Relaxed crystal structures

MoOsIr (Ama2), relaxed in r2SCAN:
{"group": "Ama2", "cell": {"a": 4.351, "b": 4.813, "c": 8.325}, "sites": [["Mo", "4b", 0.25, 0.328, 0], ["Ir", "4b", 0.25, 0.3349, 0.3287], ["Os", "4b", 0.25, 0.3366, 0.6653]]}

MoReC (P63mc), relaxed in PBE:
{"group": "P6_3mc", "cell": {"a": 2.87, "c": 10.123}, "sites": [["Mo", "2b", "1/3", "2/3", 0.612], ["Re", "2b", "1/3", "2/3", 0.8892], ["C", "2b", "1/3", "2/3", 0.2552]]}

MoOsIr (P21/m), relaxed in r2SCAN:
{"group": "P2_1/m", "cell": {"a": 5.532, "b": 4.385, "c": 7.301, "beta": 101.07}, "sites": [["Os", "2e", 0.2781, 0.25, 0.1099], ["Os", "2e", 0.78, 0.25, 0.1079], ["Mo", "2e", 0.6097, 0.25, 0.4381], ["Ir", "2e", 0.1158, 0.25, 0.4411], ["Mo", "2e", 0.9466, 0.25, 0.7839], ["Ir", "2e", 0.4452, 0.25, 0.7788]]}
